Relaxed structures: Pnma TiSi(110) on I4/mcm Nb5Ge3(110)

2 cells of TiSi(110) on 2 of Nb5Ge3(110), with [001] along [001]; the film is strained by +2.7% and −3.5% in the plane and +0.2% along its normal. The learned potential PET-MAD placed the film on the substrate, for up to three pairs of terminations. DFT then relaxed up to 6 Å on each side of the interface, with the rest of the substrate held and the rest of the film rigid, and the same atoms of each slab alone.

The interface (24 Ge, 40 Nb, 32 Si and 32 Ti atoms), relaxed in r2SCAN+rVV10:
128
Lattice="5.123 0 0 0 14.3709 0 0 0 40.32" pbc="T T F"
Ge 1.284 0.003 7.052
Ge 3.842 0.001 7.057
Ge 1.28 7.186 7.057
Ge 3.845 7.188 7.052
Nb 2.566 2.117 8.11
Nb 2.567 5.07 8.11
Nb 0.004 9.303 8.11
Nb 0.006 12.255 8.11
Ge 0.002 3.591 8.175
Ge 2.563 10.777 8.175
Nb 0.001 1.068 9.209
Nb 0.004 6.114 9.208
Nb 2.563 8.253 9.209
Nb 2.565 13.3 9.208
Ge 2.558 1.217 10.619
Nb 1.269 3.594 10.601
Nb 3.849 3.592 10.601
Ge 2.56 5.97 10.621
Ge 5.12 8.403 10.619
Nb 1.288 10.778 10.601
Nb 3.831 10.779 10.601
Ge 5.121 13.155 10.621
Nb 5.121 1.051 12.075
Nb 5.122 6.137 12.075
Nb 2.559 8.236 12.075
Nb 2.56 13.322 12.075
Ge 0 3.593 12.992
Ge 2.562 10.778 12.992
Nb 2.562 2.142 13.156
Nb 2.562 5.044 13.156
Nb 0 9.327 13.156
Nb 0 12.229 13.156
Ge 1.281 0 14.208
Ge 3.842 0 14.208
Ge 1.281 7.185 14.208
Ge 3.842 7.185 14.208
Nb 0.004 2.15 15.213
Nb 2.562 9.32 15.22
Nb 2.556 12.235 15.25
Nb 0.005 5.053 15.298
Ge 2.561 3.583 15.434
Ge 0 10.754 15.398
Nb 5.11 13.293 16.343
Nb 2.571 1.052 16.367
Nb 2.577 6.11 16.376
Nb 5.115 8.207 16.385
Ge 0.021 1.222 17.676
Ge 2.546 8.37 17.707
Nb 1.312 3.606 17.844
Nb 3.859 3.608 17.817
Nb 1.266 10.77 17.763
Nb 3.836 10.776 17.757
Ge 2.545 13.142 17.814
Ge 0.015 5.932 17.944
Nb 0.06 8.197 19.245
Nb 0.013 13.431 19.24
Nb 2.522 0.999 19.302
Nb 2.539 6.278 19.454
Nb 5.032 2.101 20.122
Nb 2.683 9.371 20.088
Ge 5.115 10.882 20.182
Ge 2.658 3.715 20.263
Nb 2.566 12.258 20.351
Nb 0.028 5.087 20.679
Si 3.824 7.298 21.52
Si 3.838 14.307 21.472
Ti 1.242 0.319 21.729
Ti 1.227 7.926 21.723
Si 1.194 2.976 22.147
Si 1.548 10.492 22.151
Ti 3.761 2.471 22.551
Ti 3.985 9.756 22.578
Ti 2.516 5.212 22.758
Si 5.008 4.582 23.337
Si 0.057 11.927 23.32
Ti 2.683 12.5 23.265
Si 2.59 7.615 23.748
Si 2.541 0.503 23.827
Ti 0.014 6.99 24.06
Ti 0.025 14.227 24.244
Ti 1.338 9.714 24.613
Ti 1.288 2.552 24.672
Si 3.976 9.044 25.042
Si 3.942 1.904 25.059
Si 1.389 4.992 25.224
Si 1.362 12.135 25.36
Ti 3.859 4.312 25.687
Ti 3.887 11.466 25.718
Ti 2.6 7.002 26.231
Ti 2.599 14.196 26.258
Si 5.086 6.344 26.581
Si 5.07 13.516 26.646
Si 2.505 2.257 26.928
Si 2.518 9.429 26.909
Ti 0.025 1.569 27.318
Ti 0.025 8.754 27.318
Ti 1.319 4.307 27.808
Ti 1.319 11.493 27.808
Si 3.965 3.618 28.214
Si 3.965 10.803 28.214
Si 1.4 6.713 28.481
Si 1.4 13.898 28.481
Ti 3.876 6.039 28.861
Ti 3.876 13.224 28.861
Ti 2.585 1.558 29.413
Ti 2.585 8.744 29.413
Si 5.106 0.889 29.793
Si 5.106 8.075 29.793
Si 2.483 3.96 30.03
Si 2.483 11.145 30.03
Ti 0.025 3.276 30.488
Ti 0.025 10.462 30.488
Ti 1.299 5.999 30.931
Ti 1.299 13.185 30.931
Si 3.911 5.344 31.297
Si 3.911 12.529 31.297
Si 1.362 1.15 31.88
Si 1.362 8.335 31.88
Ti 3.876 0.562 31.973
Ti 3.876 7.747 31.973
Ti 2.601 3.307 32.446
Ti 2.601 10.492 32.446
Si 5.07 2.6 33.083
Si 5.07 9.786 33.083
Ti 0.118 5.069 33.342
Si 2.682 5.764 33.296
Ti 0.118 12.254 33.342
Si 2.682 12.95 33.296

The strained slab of Pnma TiSi(110) alone (32 Si and 32 Ti atoms), relaxed in r2SCAN+rVV10:
64
Lattice="5.123 0 0 0 14.3709 0 0 0 25.6" pbc="T T F"
Ti 1.219 0.711 6.988
Si 3.776 7.166 7.044
Ti 1.219 7.896 6.988
Si 3.776 14.352 7.044
Si 1.413 3.169 7.258
Si 1.413 10.354 7.258
Ti 3.862 2.451 7.871
Ti 3.863 9.636 7.871
Ti 2.596 5.206 8.364
Ti 2.597 12.391 8.363
Si 5.105 4.608 8.459
Si 5.105 11.793 8.459
Si 2.563 0.432 9.04
Si 2.563 7.617 9.04
Ti 0.056 6.968 9.383
Ti 0.056 14.153 9.383
Ti 1.314 2.481 9.868
Ti 1.314 9.667 9.868
Si 3.967 1.821 10.316
Si 3.967 9.007 10.316
Si 1.348 4.888 10.548
Si 1.348 12.074 10.548
Ti 3.865 4.238 10.937
Ti 3.866 11.423 10.938
Ti 2.591 6.932 11.476
Ti 2.591 14.118 11.476
Si 5.072 6.271 11.852
Si 5.072 13.456 11.852
Si 2.506 2.182 12.159
Si 2.506 9.368 12.159
Ti 0.025 1.499 12.56
Ti 0.025 8.685 12.56
Ti 1.318 4.238 13.05
Ti 1.318 11.424 13.05
Si 3.965 3.549 13.456
Si 3.965 10.734 13.456
Si 1.399 6.643 13.723
Si 1.399 13.829 13.723
Ti 3.875 5.969 14.103
Ti 3.875 13.155 14.103
Ti 2.585 1.489 14.655
Ti 2.585 8.674 14.655
Si 5.106 0.82 15.035
Si 5.106 8.005 15.035
Si 2.483 3.89 15.272
Si 2.483 11.076 15.272
Ti 0.025 3.207 15.73
Ti 0.025 10.392 15.73
Ti 1.298 5.93 16.173
Ti 1.298 13.115 16.173
Si 3.911 5.275 16.539
Si 3.911 12.46 16.539
Si 1.362 1.081 17.122
Si 1.362 8.266 17.122
Ti 3.876 0.492 17.215
Ti 3.876 7.678 17.215
Ti 2.601 3.237 17.688
Ti 2.601 10.423 17.688
Si 5.07 2.531 18.326
Si 5.07 9.716 18.326
Si 2.682 5.695 18.538
Si 2.682 12.881 18.538
Ti 0.118 4.999 18.584
Ti 0.118 12.185 18.584

The interface (24 Ge, 40 Nb, 32 Si and 32 Ti atoms), relaxed in r2SCAN+rVV10:
128
Lattice="5.123 0 0 0 14.3709 0 0 0 40.32" pbc="T T F"
Ge 1.284 0.003 6.854
Ge 3.842 0.001 6.858
Ge 1.28 7.186 6.858
Ge 3.845 7.188 6.854
Nb 2.566 2.117 7.911
Nb 2.567 5.07 7.911
Nb 0.004 9.303 7.911
Nb 0.006 12.255 7.911
Ge 0.002 3.591 7.976
Ge 2.563 10.777 7.976
Nb 0.001 1.068 9.011
Nb 0.004 6.114 9.01
Nb 2.563 8.253 9.011
Nb 2.565 13.3 9.01
Ge 2.558 1.217 10.42
Nb 1.269 3.594 10.402
Nb 3.849 3.592 10.403
Ge 2.56 5.97 10.422
Ge 5.12 8.403 10.42
Nb 1.288 10.778 10.403
Nb 3.831 10.779 10.402
Ge 5.121 13.155 10.422
Nb 5.121 1.051 11.877
Nb 5.122 6.137 11.877
Nb 2.559 8.236 11.877
Nb 2.56 13.322 11.877
Ge 0 3.593 12.793
Ge 2.562 10.778 12.793
Nb 2.562 2.142 12.958
Nb 2.562 5.044 12.958
Nb 0 9.327 12.958
Nb 0 12.229 12.958
Ge 1.281 0 14.009
Ge 3.842 0 14.009
Ge 1.281 7.185 14.009
Ge 3.842 7.185 14.009
Nb 5.103 2.138 15.026
Nb 2.574 9.329 15.044
Nb 0 5.051 15.059
Nb 2.579 12.232 15.086
Ge 2.544 3.581 15.194
Ge 0.022 10.781 15.256
Nb 2.547 1.032 16.146
Nb 2.565 6.121 16.134
Nb 0.008 8.235 16.171
Nb 0.005 13.32 16.192
Nb 3.816 3.62 17.547
Ge 2.554 8.405 17.534
Ge 5.046 1.257 17.554
Nb 1.266 3.597 17.551
Ge 5.102 5.986 17.636
Nb 1.323 10.78 17.651
Nb 3.9 10.769 17.667
Ge 2.563 13.136 17.667
Nb 2.381 1.069 19.006
Nb 2.543 6.188 18.976
Nb 0.011 13.42 19.041
Nb 0.126 8.15 19.284
Ge 2.652 3.672 19.958
Nb 2.816 9.29 20.004
Nb 4.985 2.141 20.071
Nb 0.195 4.952 20.131
Ge 0.188 10.875 20.186
Nb 2.749 12.202 20.257
Si 3.498 0.158 21.061
Si 3.654 6.741 21.136
Ti 0.904 14 21.574
Ti 1.074 7.003 21.718
Ti 2.072 2.247 22.059
Si 4.364 8.766 22.201
Ti 1.69 9.569 22.269
Si 4.703 1.589 22.526
Si 1.968 4.745 22.457
Si 1.967 11.934 22.707
Ti 4.532 4.058 23.034
Ti 4.442 11.196 23.006
Ti 3.241 13.943 23.616
Ti 3.263 6.703 23.683
Si 0.631 6.031 24.037
Si 0.565 13.251 24.019
Si 3.194 1.989 24.311
Si 3.153 9.148 24.307
Ti 0.726 1.314 24.733
Ti 0.634 8.482 24.659
Ti 1.983 4.035 25.147
Ti 1.953 11.218 25.192
Si 4.622 3.382 25.573
Si 4.589 10.55 25.562
Si 2.032 6.447 25.893
Si 2.046 13.639 25.878
Ti 4.512 5.784 26.293
Ti 4.524 12.959 26.278
Ti 3.233 1.331 26.775
Ti 3.233 8.517 26.775
Si 0.59 0.64 27.182
Si 0.59 7.826 27.182
Si 3.152 3.73 27.466
Si 3.152 10.916 27.466
Ti 0.675 3.038 27.873
Ti 0.675 10.224 27.873
Ti 1.963 5.775 28.341
Ti 1.963 12.96 28.341
Si 4.615 5.087 28.748
Si 4.615 12.272 28.748
Si 2.065 0.99 29.026
Si 2.065 8.175 29.026
Ti 4.537 0.302 29.471
Ti 4.537 7.487 29.471
Ti 3.245 3.034 29.95
Ti 3.245 10.22 29.95
Si 0.641 2.355 30.314
Si 0.641 9.54 30.314
Si 3.166 5.457 30.6
Si 3.166 12.643 30.6
Ti 0.682 4.759 30.996
Ti 0.682 11.944 30.996
Ti 1.928 0.268 31.451
Ti 1.928 7.453 31.451
Si 4.529 6.776 32.071
Si 4.529 13.962 32.071
Ti 4.49 2.079 32.441
Si 1.962 2.593 32.398
Ti 4.49 9.265 32.441
Si 1.962 9.779 32.398
Ti 3.217 4.679 32.96
Ti 3.217 11.865 32.96
Si 0.656 4.194 33.54
Si 0.656 11.379 33.54

The strained slab of Pnma TiSi(110) alone (32 Si and 32 Ti atoms), relaxed in r2SCAN+rVV10:
64
Lattice="5.123 0 0 0 14.3709 0 0 0 25.6" pbc="T T F"
Si 3.235 0.073 6.56
Si 3.235 7.259 6.56
Ti 0.679 6.761 7.132
Ti 0.679 13.947 7.132
Ti 1.94 2.181 7.645
Ti 1.94 9.367 7.645
Si 4.543 1.672 7.697
Si 4.543 8.858 7.697
Si 2.002 4.666 8.035
Si 2.002 11.851 8.034
Ti 4.525 3.999 8.641
Ti 4.525 11.184 8.641
Ti 3.285 6.693 9.095
Ti 3.285 13.878 9.096
Si 0.639 5.997 9.498
Si 0.639 13.183 9.498
Si 3.221 1.927 9.781
Si 3.221 9.113 9.781
Ti 0.705 1.248 10.141
Ti 0.706 8.434 10.141
Ti 1.99 3.974 10.643
Ti 1.99 11.159 10.643
Si 4.635 3.295 11.087
Si 4.635 10.481 11.087
Si 2.065 6.404 11.35
Si 2.065 13.59 11.35
Ti 4.538 5.722 11.75
Ti 4.538 12.907 11.75
Ti 3.249 1.275 12.252
Ti 3.249 8.461 12.252
Si 0.606 0.584 12.659
Si 0.606 7.77 12.659
Si 3.169 3.674 12.943
Si 3.169 10.859 12.943
Ti 0.691 2.982 13.35
Ti 0.691 10.168 13.35
Ti 1.98 5.718 13.818
Ti 1.98 12.904 13.818
Si 4.632 5.031 14.225
Si 4.632 12.216 14.225
Si 2.081 0.934 14.503
Si 2.081 8.119 14.503
Ti 4.553 0.246 14.948
Ti 4.553 7.431 14.948
Ti 3.262 2.978 15.427
Ti 3.262 10.163 15.427
Si 0.658 2.298 15.791
Si 0.658 9.484 15.791
Si 3.183 5.401 16.076
Si 3.183 12.586 16.076
Ti 0.699 4.702 16.473
Ti 0.699 11.888 16.473
Ti 1.944 0.211 16.928
Ti 1.944 7.397 16.928
Si 4.546 6.72 17.548
Si 4.546 13.906 17.548
Ti 4.507 2.023 17.918
Si 1.978 2.537 17.874
Ti 4.507 9.208 17.918
Si 1.978 9.722 17.874
Ti 3.233 4.623 18.437
Ti 3.233 11.809 18.437
Si 0.673 4.138 19.017
Si 0.673 11.323 19.017

The interface (24 Ge, 40 Nb, 32 Si and 32 Ti atoms), relaxed in r2SCAN+rVV10:
128
Lattice="5.123 0 0 0 14.3709 0 0 0 40.32" pbc="T T F"
Ge 0.007 3.59 6.988
Ge 2.569 10.775 6.988
Nb 2.567 2.214 7.064
Nb 2.564 4.957 7.076
Nb 0.006 9.4 7.064
Nb 0.003 12.143 7.076
Nb 0.003 1.072 8.07
Nb 0.008 6.115 8.065
Nb 2.565 8.258 8.07
Nb 2.569 13.301 8.065
Nb 1.277 3.592 9.444
Nb 3.845 3.592 9.441
Nb 1.283 10.777 9.441
Nb 3.838 10.777 9.444
Ge 2.559 1.214 9.486
Ge 2.559 5.972 9.487
Ge 5.121 8.4 9.486
Ge 5.12 13.157 9.487
Nb 5.121 1.053 10.905
Nb 5.122 6.134 10.904
Nb 2.559 8.239 10.905
Nb 2.56 13.319 10.904
Ge 0 3.593 11.842
Ge 2.562 10.778 11.842
Nb 2.562 2.142 12.007
Nb 2.562 5.044 12.007
Nb 0 9.327 12.007
Nb 0 12.229 12.007
Ge 1.281 0 13.058
Ge 3.842 0 13.058
Ge 1.281 7.185 13.058
Ge 3.842 7.185 13.058
Nb 0 2.142 14.109
Nb 0 5.044 14.109
Nb 2.562 9.327 14.109
Nb 2.562 12.229 14.109
Ge 2.562 3.593 14.274
Ge 0 10.778 14.274
Nb 2.57 1.026 15.22
Nb 2.564 6.127 15.199
Nb 5.113 8.237 15.217
Nb 5.122 13.306 15.223
Ge 0.039 1.185 16.604
Nb 1.314 3.59 16.641
Nb 3.876 3.58 16.607
Ge 2.538 8.401 16.598
Ge 0.021 5.97 16.663
Nb 1.246 10.784 16.699
Nb 3.82 10.78 16.66
Ge 2.547 13.132 16.737
Nb 2.58 6.159 18.029
Nb 2.634 1.042 18.076
Nb 5.082 8.22 18.143
Nb 5.11 13.38 18.209
Nb 0.041 2.175 19.032
Ge 2.636 3.648 19.045
Nb 2.529 9.277 19.092
Ge 5.035 10.84 19.108
Nb 5.096 5.038 19.197
Nb 2.584 12.23 19.416
Ge 1.312 7.077 20.247
Ge 1.365 0.154 20.27
Ge 3.801 7.204 20.349
Ge 3.867 0.221 20.373
Si 1.067 3.452 21.085
Si 1.376 10.338 21.094
Ti 3.755 2.768 21.444
Ti 3.906 9.899 21.437
Ti 0.089 12.613 21.697
Ti 0.009 5.574 22.071
Si 2.696 11.993 22.184
Si 2.629 4.867 22.261
Si 0.119 0.783 22.521
Si 0.153 8.028 22.573
Ti 2.622 0.06 22.862
Ti 2.628 7.269 22.958
Ti 1.282 2.791 23.534
Ti 1.326 10.015 23.575
Si 3.768 2.085 23.892
Si 3.793 9.301 23.909
Si 1.228 12.448 24.083
Si 1.265 5.222 24.201
Ti 3.878 11.74 24.522
Ti 3.866 4.533 24.568
Ti 0.026 0.087 25.041
Ti 0.045 7.282 25.05
Si 2.664 13.792 25.421
Si 2.691 6.606 25.468
Si 0.089 2.502 25.757
Si 0.099 9.704 25.767
Ti 2.575 1.833 26.156
Ti 2.582 9.025 26.158
Ti 1.295 4.574 26.644
Ti 1.295 11.76 26.644
Si 3.775 3.883 27.05
Si 3.775 11.069 27.05
Si 1.215 6.973 27.334
Si 1.215 14.159 27.334
Ti 3.86 6.281 27.741
Ti 3.86 13.467 27.741
Ti 0.026 1.832 28.209
Ti 0.026 9.018 28.209
Si 2.678 1.145 28.617
Si 2.678 8.33 28.617
Si 0.127 4.233 28.894
Si 0.127 11.418 28.894
Ti 2.599 3.545 29.339
Ti 2.599 10.73 29.339
Ti 1.307 6.277 29.818
Ti 1.307 13.463 29.818
Si 3.826 5.598 30.183
Si 3.826 12.783 30.183
Si 1.229 1.515 30.468
Si 1.229 8.7 30.468
Ti 3.868 0.816 30.864
Ti 3.868 8.002 30.864
Ti 5.113 3.511 31.32
Ti 5.113 10.696 31.32
Si 2.592 2.834 31.94
Si 2.592 10.019 31.94
Ti 2.552 5.322 32.309
Si 0.024 5.836 32.266
Ti 2.552 12.508 32.309
Si 0.024 13.022 32.266
Ti 1.279 0.737 32.829
Ti 1.279 7.922 32.829
Si 3.841 0.252 33.408
Si 3.841 7.437 33.408
